Relaxed structures from a DFT study of C on Si's site near the interface of nitrided SiO2 on 4H-SiC(11-20)

They can include metastable forms and reference structures, such as a clean host or a free molecule. Learned potentials proposed many of the starting structures, and made any amorphous part.

A periodic cell (C69H4N12O60Si106, charge -2), relaxed in r2SCAN:
251
Lattice="10.6618 0 0 0 10.0772 0 0.2082 1.0451 27.3764" pbc="T T T"
Si 2.637 0.174 0.631
C 2.721 2.132 0.58
Si 0.949 2.888 0.672
Si 9.956 5.39 0.712
Si 6.19 7.817 0.743
C 6.302 9.691 0.718
Si 8.014 0.406 0.755
Si 6.264 2.855 0.806
Si 4.584 5.284 0.808
Si 0.941 7.84 0.829
N 7.853 2.155 0.919
N 6.211 4.609 0.908
N 0.881 4.653 0.877
N 4.615 7.04 0.927
N 10.011 7.14 0.912
N 1.009 9.604 0.869
C 0.039 2.128 2.147
C 8.93 4.672 2.13
C 3.621 9.658 2.144
Si 0.075 0.241 2.2
Si 5.376 0.265 2.228
Si 3.581 2.747 2.23
Si 8.914 2.783 2.207
C 3.583 4.639 2.237
Si 7.162 5.286 2.221
C 7.198 7.173 2.169
Si 8.977 7.8 2.207
C 8.963 9.701 2.167
C 5.345 2.148 2.259
Si 1.824 5.273 2.255
C 1.872 7.155 2.283
Si 3.642 7.752 2.252
Si 2.715 0.216 3.735
C 2.687 2.115 3.741
Si 9.827 5.267 3.746
C 6.287 9.689 3.744
Si 8.071 0.248 3.754
C 8.056 2.15 3.761
Si 0.902 2.756 3.754
Si 6.27 2.772 3.784
C 0.941 4.652 3.779
C 6.285 4.667 3.776
Si 4.479 5.275 3.791
C 4.502 7.171 3.804
C 9.829 7.178 3.756
Si 0.947 7.797 3.832
Si 6.302 7.798 3.769
C 0.938 9.684 3.754
Si 5.385 0.242 5.286
C 0.051 2.095 5.295
C 5.374 2.134 5.295
Si 3.591 2.751 5.304
Si 8.953 2.762 5.296
C 3.588 4.646 5.305
C 8.954 4.655 5.288
Si 1.815 5.303 5.326
Si 7.187 5.284 5.315
C 7.209 7.176 5.295
Si 3.578 7.796 5.338
Si 8.999 7.8 5.315
C 3.614 9.679 5.27
C 8.946 9.683 5.284
Si 0.068 10.269 5.317
C 1.744 7.227 5.47
C 2.696 2.09 6.824
C 8.046 2.134 6.832
Si 0.937 2.731 6.822
Si 6.264 2.765 6.828
C 0.943 4.611 6.826
C 6.281 4.646 6.827
Si 4.5 5.26 6.829
Si 9.865 5.309 6.818
C 4.518 7.164 6.829
C 10.04 7.226 6.821
C 0.957 7.78 6.824
Si 6.292 7.798 6.815
C 0.949 9.47 6.829
C 6.278 9.687 6.814
Si 2.697 10.261 6.818
Si 8.059 10.317 6.821
C 1.742 7.228 8.175
C 10.716 2.093 8.347
Si 3.596 2.758 8.345
C 8.955 4.651 8.342
Si 1.82 5.306 8.324
Si 7.189 5.284 8.335
C 7.208 7.174 8.326
Si 3.574 7.798 8.319
Si 9 7.796 8.326
Si 0.068 10.266 8.342
Si 5.38 10.32 8.342
C 5.374 2.136 8.357
Si 8.953 2.758 8.368
C 3.592 4.651 8.351
C 3.611 9.681 8.356
C 8.946 9.679 8.352
Si 0.947 7.795 9.818
Si 6.292 7.798 9.85
C 2.707 2.131 9.907
C 8.036 2.132 9.903
Si 0.92 2.754 9.879
Si 6.266 2.766 9.879
C 0.946 4.646 9.871
C 6.276 4.655 9.881
Si 4.486 5.28 9.871
Si 9.831 5.256 9.882
C 4.497 7.172 9.866
C 9.841 7.159 9.879
C 0.949 9.678 9.914
C 6.281 9.685 9.868
Si 2.721 10.312 9.892
Si 8.057 10.317 9.883
C 5.382 2.147 11.416
C 10.703 2.126 11.432
Si 3.595 2.765 11.438
Si 8.924 2.751 11.434
C 8.923 4.64 11.434
C 3.623 4.653 11.42
Si 1.843 5.268 11.379
Si 7.153 5.285 11.414
C 1.85 7.173 11.357
C 7.173 7.181 11.394
Si 3.63 7.795 11.406
Si 8.964 7.797 11.394
C 3.616 9.692 11.439
C 8.943 9.689 11.429
Si 5.403 10.323 11.389
Si 10.718 10.307 11.448
Si 9.845 5.282 12.929
C 9.89 7.167 12.935
Si 0.995 7.787 12.92
Si 6.321 7.796 12.947
C 6.297 9.691 12.939
C 2.663 2.139 13.028
C 8.018 2.123 13.032
Si 0.89 2.72 12.986
Si 6.248 2.77 12.962
C 0.933 4.625 12.951
C 6.269 4.658 13.003
Si 4.484 5.279 12.969
C 4.556 7.166 12.991
Si 2.709 10.334 12.979
Si 8.073 10.298 12.986
C 0.957 9.674 13.062
N 2.014 7.104 14.198
N 10.58 2.004 14.318
N 5.226 2.139 14.257
N 3.494 4.626 14.302
N 7.325 7.141 14.26
N 9.016 9.578 14.338
Si 5.348 10.453 14.345
Si 3.642 2.873 14.439
Si 1.881 5.369 14.373
Si 7.249 5.38 14.43
Si 3.589 7.816 14.439
Si 8.943 7.815 14.405
Si 8.992 2.76 14.515
C 9.003 4.665 14.531
C 3.654 9.681 14.463
Si 10.605 10.327 14.534
H 3.141 10.034 15.367
O 6.342 10.114 15.575
O 0.927 5.163 15.713
O 9.643 7.111 15.732
H 8.417 2.275 15.793
O 6.472 4.94 15.793
Si 9.985 5.501 15.883
O 4.159 7.319 15.893
O 3.14 2.524 15.984
O 0.443 9.907 16.078
O 4.153 4.685 17.123
Si 6.385 10.01 17.147
Si 5.739 5.052 17.2
Si 3.332 3.321 17.39
O 9.554 5.067 17.396
Si 4.625 7.593 17.405
O 5.128 9.115 17.622
O 7.762 9.329 17.591
Si 0.53 9.977 17.7
O 6.411 1.4 17.782
O 5.829 6.565 17.756
O 0.393 1.444 18.14
O 1.907 3.577 18.089
O 6.404 4 18.232
O 1.949 9.439 18.274
O 4.216 2.503 18.495
O 3.422 7.336 18.46
O 10.076 9.153 18.567
Si 5.824 2.568 18.697
Si 0.947 2.666 19.017
Si 9.879 5.032 18.97
Si 8.522 9.288 19.003
O 0.442 6.048 19.316
Si 2.746 8.509 19.336
O 10.323 3.548 19.442
O 7.89 8.034 19.805
O 8.625 5.502 19.898
O 8.264 10.597 19.939
O 3.942 9.313 20.067
O 6.3 2.34 20.213
O 1.798 2.168 20.299
O 1.793 7.907 20.505
Si 0.664 6.787 20.742
Si 8.436 6.869 20.769
Si 7.202 1.219 20.953
O 9.905 7.408 21.23
Si 4.56 9.785 21.477
O 6.145 10.159 21.451
O 3.749 1.051 21.835
Si 2.346 1.836 21.769
O 1.034 5.713 21.903
O 7.469 6.629 22.031
O 8.049 1.979 22.11
O 1.191 0.954 22.495
O 4.309 8.597 22.542
O 2.645 3.164 22.649
O 9.68 4.122 22.648
O 7.001 4.231 22.94
Si 8.322 3.285 23.043
Si 0.177 5.163 23.174
Si 6.844 5.81 23.301
O 5.306 6.32 23.553
Si 4.938 7.896 23.857
O 10.173 6.378 23.973
O 6.394 8.539 24.066
Si 1.019 10.839 24.097
Si 2.316 3.396 24.223
O 1.201 4.55 24.25
O 10.123 10.736 24.432
O 8.575 2.792 24.567
O 1.89 9.58 24.567
O 7.698 5.992 24.671
O 1.64 2.063 24.832
O 7.554 10.531 25.007
O 3.599 3.754 25.109
Si 9.104 6.671 25.137
O 3.998 8.233 25.137
O 8.88 8.269 25.054
Si 8.886 1.341 25.21
Si 7.424 8.944 25.222
Si 2.848 9.176 25.816
O 9.554 6.134 26.585
O 6.892 8.408 26.635
O 3.395 10.505 26.622
Si 4.042 3.998 26.655
O 9.161 1.32 26.787
O 5.598 3.479 26.838
H 0.422 3.636 26.801
O 1.909 8.364 26.846
O 4.114 5.63 26.855
H 5.966 11.085 27.209

A periodic cell (C69H4N12O60Si106, charge -1, net moment 1 μB), relaxed in r2SCAN:
251
Lattice="10.6618 0 0 0 10.0772 0 0.2082 1.0451 27.3764" pbc="T T T"
Si 2.614 0.183 0.606
C 2.703 2.146 0.566
Si 0.929 2.903 0.646
Si 7.99 0.42 0.73
Si 9.931 5.404 0.689
Si 6.166 7.833 0.722
C 6.277 9.707 0.702
Si 6.245 2.871 0.79
Si 4.562 5.302 0.792
Si 0.912 7.857 0.782
N 0.981 9.622 0.839
N 7.832 2.17 0.905
N 6.188 4.624 0.901
N 0.857 4.665 0.862
N 4.593 7.055 0.917
N 9.981 7.156 0.886
C 0.02 2.152 2.133
C 8.911 4.687 2.122
C 3.596 9.674 2.131
C 8.937 9.722 2.15
Si 0.053 0.261 2.166
Si 5.351 0.278 2.207
C 5.327 2.163 2.248
Si 3.562 2.761 2.214
Si 8.89 2.798 2.179
C 3.56 4.657 2.229
Si 1.797 5.293 2.223
Si 7.139 5.302 2.206
C 1.846 7.172 2.232
C 7.169 7.189 2.157
Si 3.614 7.768 2.228
Si 8.948 7.819 2.176
Si 2.695 0.231 3.718
Si 8.043 0.269 3.734
C 2.674 2.132 3.73
Si 0.902 2.776 3.736
Si 9.804 5.307 3.728
C 9.8 7.204 3.725
C 0.914 9.712 3.718
C 6.26 9.706 3.729
C 8.044 2.175 3.75
Si 6.25 2.785 3.772
C 0.92 4.677 3.767
C 6.264 4.679 3.766
Si 4.465 5.288 3.782
C 4.457 7.187 3.797
Si 0.915 7.827 3.77
Si 6.26 7.811 3.754
Si 5.373 0.247 5.282
Si 10.701 0.234 5.269
C 5.361 2.148 5.293
C 10.7 2.139 5.276
Si 3.57 2.757 5.29
Si 8.934 2.782 5.294
C 3.571 4.664 5.303
C 8.942 4.68 5.281
Si 1.784 5.332 5.339
Si 7.161 5.297 5.297
C 7.17 7.189 5.274
Si 8.951 7.828 5.27
C 3.598 9.69 5.264
C 8.92 9.71 5.258
C 1.689 7.279 5.4
Si 3.55 7.81 5.35
C 0.729 7.96 6.455
C 9.998 7.278 6.748
C 2.691 2.09 6.823
C 8.045 2.143 6.824
Si 0.937 2.755 6.819
Si 6.266 2.765 6.827
C 0.952 4.637 6.847
C 6.276 4.652 6.825
Si 4.491 5.279 6.837
Si 9.888 5.334 6.811
C 4.507 7.172 6.841
Si 6.281 7.8 6.815
C 0.903 9.505 6.754
C 6.274 9.689 6.808
Si 2.684 10.247 6.818
Si 8.051 10.323 6.813
C 0.067 2.086 8.34
C 8.966 4.659 8.339
Si 7.189 5.28 8.35
C 7.23 7.172 8.319
Si 9.028 7.802 8.323
C 8.951 9.682 8.348
Si 0.079 10.244 8.34
Si 5.385 10.305 8.347
C 5.386 2.122 8.354
Si 3.605 2.736 8.36
Si 8.959 2.754 8.352
C 3.623 4.614 8.358
Si 1.857 5.309 8.384
Si 3.598 7.763 8.389
C 3.614 9.666 8.358
C 1.933 7.103 8.48
C 2.724 2.113 9.913
C 8.062 2.132 9.899
Si 0.943 2.727 9.892
Si 6.282 2.755 9.88
C 0.946 4.607 9.899
C 6.296 4.643 9.89
Si 4.515 5.274 9.883
Si 9.851 5.268 9.889
C 4.574 7.168 9.911
C 9.872 7.16 9.883
Si 1.01 7.755 9.871
Si 6.335 7.789 9.875
C 0.962 9.657 9.916
C 6.3 9.679 9.872
Si 2.731 10.292 9.899
Si 8.076 10.311 9.888
C 5.399 2.135 11.416
C 10.719 2.106 11.438
Si 3.608 2.752 11.443
C 3.637 4.643 11.429
C 8.944 4.629 11.441
Si 1.848 5.258 11.417
Si 7.174 5.275 11.426
C 1.869 7.163 11.449
C 7.215 7.171 11.415
Si 3.655 7.777 11.439
Si 8.999 7.785 11.412
C 8.958 9.678 11.434
Si 5.415 10.308 11.4
Si 8.941 2.735 11.451
C 3.629 9.678 11.451
Si 10.737 10.287 11.46
Si 9.865 5.271 12.948
C 6.312 9.679 12.946
C 2.683 2.128 13.034
C 8.036 2.113 13.033
Si 0.907 2.707 13
Si 6.268 2.758 12.969
C 0.95 4.61 12.978
C 6.284 4.648 13.01
Si 4.498 5.276 12.986
C 4.577 7.157 13.02
C 9.913 7.157 12.958
Si 1.023 7.773 12.983
Si 6.341 7.783 12.964
Si 2.724 10.32 12.994
Si 8.089 10.284 12.996
C 0.969 9.663 13.08
N 10.591 1.993 14.323
N 5.242 2.129 14.254
N 3.511 4.612 14.312
N 2.033 7.093 14.27
N 7.342 7.127 14.273
N 9.025 9.567 14.344
Si 1.899 5.356 14.409
Si 8.956 7.803 14.425
Si 5.364 10.442 14.358
Si 9.007 2.752 14.525
Si 3.659 2.859 14.455
C 9.012 4.655 14.541
Si 7.257 5.368 14.453
Si 3.611 7.806 14.478
C 3.669 9.672 14.477
Si 10.614 10.318 14.551
H 3.158 10.031 15.381
O 6.356 10.1 15.582
O 0.932 5.133 15.732
O 9.658 7.097 15.747
H 8.427 2.259 15.796
O 6.476 4.926 15.805
Si 9.993 5.486 15.904
O 4.209 7.319 15.916
O 3.158 2.511 15.992
O 0.447 9.892 16.084
O 4.165 4.676 17.131
Si 5.75 5.043 17.221
Si 6.412 10.008 17.158
Si 3.345 3.312 17.402
O 9.548 5.046 17.406
Si 4.658 7.59 17.437
O 5.165 9.11 17.649
O 7.798 9.337 17.585
Si 0.539 9.967 17.71
O 6.431 1.403 17.776
O 5.853 6.552 17.781
O 0.397 1.437 18.134
O 1.914 3.569 18.083
O 6.416 3.991 18.247
O 1.965 9.431 18.262
O 4.229 2.491 18.5
O 3.446 7.336 18.478
O 10.095 9.142 18.584
Si 5.837 2.557 18.705
Si 0.955 2.657 19.013
Si 9.88 5.019 18.982
Si 8.538 9.277 19.01
O 0.438 6.045 19.314
Si 2.752 8.511 19.34
O 10.334 3.538 19.449
O 7.89 8.017 19.789
O 8.624 5.486 19.908
O 8.269 10.579 19.952
O 3.936 9.332 20.07
O 6.305 2.323 20.22
O 1.82 2.154 20.281
O 1.789 7.91 20.5
Si 0.66 6.79 20.738
Si 8.432 6.86 20.765
Si 7.207 1.202 20.962
O 9.899 7.405 21.227
Si 4.557 9.787 21.484
O 6.144 10.149 21.465
Si 2.347 1.837 21.76
O 3.746 1.048 21.861
O 1.032 5.717 21.9
O 7.459 6.628 22.026
O 8.054 1.969 22.116
O 1.172 0.974 22.478
O 4.296 8.588 22.537
O 2.635 3.174 22.633
O 9.674 4.127 22.64
O 6.994 4.226 22.931
Si 8.319 3.285 23.033
Si 10.833 5.167 23.164
Si 6.832 5.803 23.289
O 5.295 6.313 23.55
Si 4.928 7.889 23.847
O 10.165 6.38 23.968
O 6.382 8.537 24.058
Si 1.012 10.849 24.077
Si 2.304 3.402 24.203
O 1.19 4.555 24.247
O 10.121 10.73 24.435
O 1.898 9.593 24.53
O 8.575 2.798 24.562
O 7.683 5.989 24.663
O 1.633 2.069 24.822
O 7.546 10.534 25.001
O 3.588 3.761 25.094
Si 9.087 6.67 25.12
O 3.993 8.23 25.135
O 8.868 8.269 25.053
Si 8.88 1.343 25.194
Si 7.413 8.947 25.206
Si 2.838 9.181 25.784
Si 4.024 4.01 26.632
O 9.529 6.131 26.577
O 6.877 8.418 26.626
O 3.38 10.505 26.614
O 9.145 1.332 26.777
O 5.577 3.493 26.831
H 0.4 3.643 26.781
O 1.873 8.378 26.803
O 4.091 5.639 26.85
H 5.942 11.1 27.191

A periodic cell (C69H4N12O60Si106, charge -1, net moment 1 μB), relaxed in r2SCAN:
251
Lattice="10.6618 0 0 0 10.0772 0 0.2082 1.0451 27.3764" pbc="T T T"
Si 2.637 0.173 0.623
C 2.723 2.133 0.577
Si 8.016 0.406 0.745
Si 0.95 2.889 0.662
Si 9.955 5.391 0.703
Si 6.192 7.819 0.735
C 6.303 9.692 0.715
Si 6.266 2.857 0.799
Si 4.584 5.287 0.801
Si 0.943 7.841 0.824
N 7.853 2.156 0.918
N 6.21 4.61 0.908
N 0.881 4.652 0.876
N 4.617 7.041 0.929
N 10.014 7.141 0.915
N 1.009 9.604 0.87
C 0.04 2.131 2.147
C 8.932 4.673 2.132
C 3.621 9.66 2.144
Si 0.075 0.242 2.193
Si 5.377 0.266 2.219
Si 3.582 2.747 2.222
Si 8.913 2.783 2.196
C 3.583 4.641 2.237
Si 1.822 5.273 2.245
Si 7.163 5.287 2.215
C 7.2 7.175 2.169
Si 3.645 7.754 2.246
Si 8.979 7.803 2.201
C 8.963 9.704 2.167
C 5.347 2.149 2.257
C 1.875 7.155 2.285
Si 2.717 0.218 3.728
Si 8.071 0.251 3.749
C 2.69 2.117 3.738
Si 0.911 2.753 3.749
Si 9.825 5.278 3.741
C 6.287 9.692 3.742
C 8.061 2.154 3.761
Si 6.27 2.773 3.778
C 0.938 4.652 3.777
C 6.286 4.668 3.774
Si 4.485 5.276 3.786
C 4.501 7.174 3.805
C 9.83 7.183 3.757
Si 0.946 7.8 3.828
Si 6.303 7.8 3.765
C 0.938 9.686 3.752
Si 5.389 0.243 5.282
C 0.053 2.099 5.294
C 5.374 2.138 5.294
Si 3.59 2.751 5.295
Si 8.95 2.762 5.298
C 3.588 4.649 5.304
C 8.954 4.658 5.288
Si 1.811 5.304 5.326
Si 7.182 5.285 5.308
C 7.211 7.178 5.297
Si 3.582 7.8 5.337
Si 9.001 7.805 5.311
C 3.615 9.682 5.27
C 8.946 9.687 5.283
Si 0.069 10.269 5.311
C 1.744 7.233 5.469
C 2.697 2.095 6.823
C 8.045 2.137 6.83
Si 0.938 2.736 6.82
Si 6.265 2.765 6.826
C 0.942 4.615 6.826
C 6.279 4.649 6.827
Si 4.499 5.27 6.828
Si 9.868 5.31 6.818
C 4.518 7.17 6.83
C 10.039 7.234 6.822
C 0.956 7.79 6.824
Si 6.293 7.801 6.815
C 0.949 9.477 6.829
C 6.279 9.689 6.814
Si 2.7 10.265 6.817
Si 8.058 10.32 6.82
C 1.742 7.235 8.177
C 10.718 2.096 8.344
C 8.954 4.653 8.344
Si 1.816 5.307 8.322
Si 7.184 5.283 8.343
C 7.209 7.175 8.326
Si 3.577 7.802 8.321
Si 9 7.801 8.331
Si 0.068 10.267 8.347
Si 5.383 10.322 8.343
C 5.373 2.139 8.354
Si 3.594 2.758 8.35
Si 8.95 2.757 8.362
C 3.592 4.654 8.351
C 3.611 9.685 8.356
C 8.946 9.683 8.354
Si 0.947 7.798 9.823
C 2.709 2.133 9.907
C 8.04 2.136 9.901
Si 0.927 2.752 9.881
Si 6.266 2.767 9.88
C 0.943 4.648 9.871
C 6.275 4.656 9.883
Si 4.49 5.281 9.875
Si 9.828 5.267 9.886
C 4.495 7.175 9.867
C 9.841 7.166 9.882
Si 6.291 7.8 9.853
C 0.949 9.681 9.915
C 6.281 9.688 9.869
Si 2.722 10.314 9.896
Si 8.058 10.319 9.886
C 5.383 2.148 11.415
C 10.704 2.129 11.429
Si 8.922 2.75 11.442
Si 3.594 2.765 11.441
C 8.923 4.642 11.434
C 3.622 4.654 11.421
Si 1.839 5.267 11.391
Si 7.151 5.287 11.419
C 1.852 7.173 11.358
C 7.173 7.183 11.396
Si 3.632 7.797 11.415
Si 8.963 7.8 11.402
C 3.615 9.694 11.442
C 8.942 9.692 11.431
Si 5.402 10.323 11.396
Si 10.718 10.309 11.455
Si 9.845 5.283 12.936
C 9.89 7.17 12.937
Si 0.996 7.788 12.926
C 6.296 9.692 12.941
C 2.666 2.142 13.028
C 8.02 2.126 13.031
Si 0.891 2.721 12.99
Si 6.25 2.771 12.967
C 0.933 4.626 12.953
C 6.268 4.66 13.004
Si 4.483 5.285 12.976
C 4.555 7.17 12.993
Si 6.32 7.797 12.953
Si 2.708 10.336 12.985
Si 8.073 10.299 12.994
C 0.955 9.675 13.061
N 2.014 7.104 14.197
N 10.579 2.004 14.315
N 5.225 2.141 14.252
N 3.493 4.626 14.3
N 7.326 7.14 14.259
N 9.014 9.579 14.338
Si 3.642 2.873 14.45
Si 1.881 5.37 14.38
Si 7.245 5.38 14.442
Si 3.588 7.819 14.448
Si 8.942 7.816 14.413
Si 5.349 10.455 14.354
Si 8.994 2.763 14.52
C 9.002 4.668 14.532
C 3.653 9.684 14.466
Si 10.604 10.327 14.544
H 3.141 10.037 15.371
O 6.346 10.114 15.575
O 0.925 5.162 15.712
O 9.645 7.112 15.733
H 8.418 2.274 15.794
O 6.465 4.935 15.795
Si 9.984 5.502 15.893
O 4.162 7.316 15.891
O 3.14 2.523 15.986
O 0.444 9.902 16.076
O 4.151 4.681 17.12
Si 5.735 5.049 17.208
Si 6.385 10.01 17.152
Si 3.33 3.318 17.399
O 9.549 5.063 17.397
Si 4.624 7.591 17.409
O 5.123 9.115 17.613
O 7.761 9.327 17.591
Si 0.529 9.973 17.705
O 6.408 1.402 17.776
O 5.829 6.564 17.753
O 0.389 1.442 18.131
O 1.902 3.573 18.087
O 6.402 3.998 18.235
O 1.95 9.437 18.272
O 4.216 2.501 18.499
O 3.417 7.332 18.455
O 10.075 9.147 18.563
Si 5.824 2.564 18.703
Si 0.941 2.661 19.016
Si 9.874 5.026 18.976
Si 8.522 9.283 19.006
O 0.438 6.042 19.315
Si 2.744 8.505 19.337
O 10.316 3.541 19.44
O 7.888 8.028 19.803
O 8.618 5.497 19.899
O 8.265 10.593 19.939
O 3.945 9.303 20.064
O 6.301 2.334 20.215
O 1.794 2.159 20.293
O 1.789 7.904 20.503
Si 0.661 6.783 20.742
Si 8.433 6.865 20.77
Si 7.204 1.211 20.956
O 9.902 7.402 21.23
Si 4.561 9.779 21.475
O 6.146 10.151 21.451
O 3.749 1.045 21.828
Si 2.346 1.829 21.762
O 1.034 5.708 21.902
O 7.467 6.626 22.034
O 8.05 1.971 22.114
O 1.192 0.948 22.492
O 4.306 8.595 22.545
O 2.644 3.159 22.642
O 9.679 4.119 22.646
O 7 4.225 22.942
Si 8.322 3.281 23.041
Si 0.178 5.157 23.169
Si 6.842 5.803 23.3
O 5.305 6.316 23.558
Si 4.939 7.892 23.855
O 10.177 6.372 23.975
O 6.395 8.537 24.067
Si 1.021 10.834 24.093
Si 2.314 3.39 24.213
O 1.199 4.542 24.249
O 10.126 10.729 24.435
O 8.578 2.79 24.569
O 1.889 9.574 24.57
O 7.696 5.988 24.673
O 1.645 2.056 24.832
O 7.556 10.528 25.019
O 3.598 3.751 25.104
Si 9.102 6.666 25.131
O 4.004 8.229 25.143
O 8.883 8.265 25.058
Si 8.889 1.339 25.206
Si 7.427 8.94 25.217
Si 2.852 9.171 25.809
Si 4.042 3.997 26.642
O 9.551 6.132 26.587
O 6.897 8.403 26.636
O 3.397 10.501 26.625
O 9.167 1.323 26.787
O 5.597 3.48 26.838
H 0.419 3.633 26.797
O 4.112 5.627 26.857
O 1.917 8.362 26.852
H 5.969 11.085 27.204
